Tetragonal Na2HgSiS4 from first principles

Na2HgSiS4 was derived from Ag2HgSiS4 (I-42m; itself a constructed crystal) by replacing Ag by Na.

We optimised the atoms and lattice with plane-wave r2SCAN in our DFT code, keeping the symmetry. For comparison we relaxed it with the hybrid HSE06 (our DFT code), PBEsol (our DFT code) and the hybrid HISS+SOC (our DFT code).

Computing times, on virtual CPUs of a shared AMD EPYC server
Method | k-points | One run
r2SCAN (our DFT code) | 6×6×6 | 47 s on 1 CPU
r2SCAN (VASP) | 6×6×6 | not given
PBEsol (our DFT code) | 6×6×6 | 41 s on 1 CPU
r2SCAN+D4 (VASP) | 6×6×6 | not given
MS1 (VASP) | 6×6×6 | not given
HSE06 (our DFT code) | 3×3×3 | 59 s on 1 CPU
HISS+SOC (our DFT code) | 3×3×3 | 4 min on 2 CPUs
One run is the wall time to compute the 8-atom cell from scratch, at fixed geometry with those k-points, plus any analysis of its bands, orbitals and charges, which differs between methods. Semilocal runs correct the energies, forces and stresses of HSE06 (our DFT code) and HISS+SOC (our DFT code) for a coarse k-mesh, and a single run's time leaves them out.

The formation energy's elemental references include the S8 molecule. HISS is a doubly range-separated hybrid on PBE, with exact exchange only at middle range. The HSE06 k-mesh is coarse, which can put its gap about 0.1 eV off.

data_Na2HgSiS4
_symmetry_space_group_name_H-M 'I-42m'
_symmetry_Int_Tables_number 121
_cell_length_a 5.537
_cell_length_b 5.537
_cell_length_c 12.707
_cell_angle_alpha 90
_cell_angle_beta 90
_cell_angle_gamma 90
loop_
_atom_site_label
_atom_site_fract_x
_atom_site_fract_y
_atom_site_fract_z
Si1 0 0 0.5
S1 0.2861 0.2861 0.1039
Na1 0 0.5 0.25
Hg1 0 0 0

Na has 4 S at 2.71 Å; Si has 4 S at 2.13 Å; Hg has 4 S at 2.60 Å.

At 0 K, r2SCAN finds no imaginary vibration at the zone centre, though PBEsol finds almost no stiffness against one strain.

Property | r2SCAN | HSE06 | PBEsol | HISS+SOC
Band gap (eV) | 1.60 | 2.31 | 1.24 | 2.92
Formation energy (eV/atom) | −0.915 | −0.867 | −0.783 | n/a
Volume per atom (Å³) | 24.35 | 24.41 | 24.02 | 23.96
Mean static permittivity | n/a | n/a | 9.4 | n/a
Harmonic-mean electron mass (m_e) | 0.261 | 0.261 | 0.243 | 0.273
Harmonic-mean hole mass (m_e) | 1.33 | 1.31 | 1.27 | 1.25
Long-wavelength refractive index | n/a | n/a | 2.25 | n/a
Highest TO phonon at Γ (cm⁻¹) | 528 | n/a | 525 | n/a

In r2SCAN the gap is indirect; the valence edge is mainly S p.